Relaxed crystal structures

Cd3TeSe2 (Cmc21), relaxed in r2SCAN+rVV10:
{"group": "Cmc2_1", "cell": {"a": 13.221, "b": 7.637, "c": 7.217}, "sites": [["Cd", "8b", 0.1743, 0.1594, 0], ["Cd", "4a", 0, 0.317, 0.4754], ["Te", "4a", 0, 0.3288, 0.8656], ["Se", "8b", 0.1695, 0.1637, 0.3671]]}
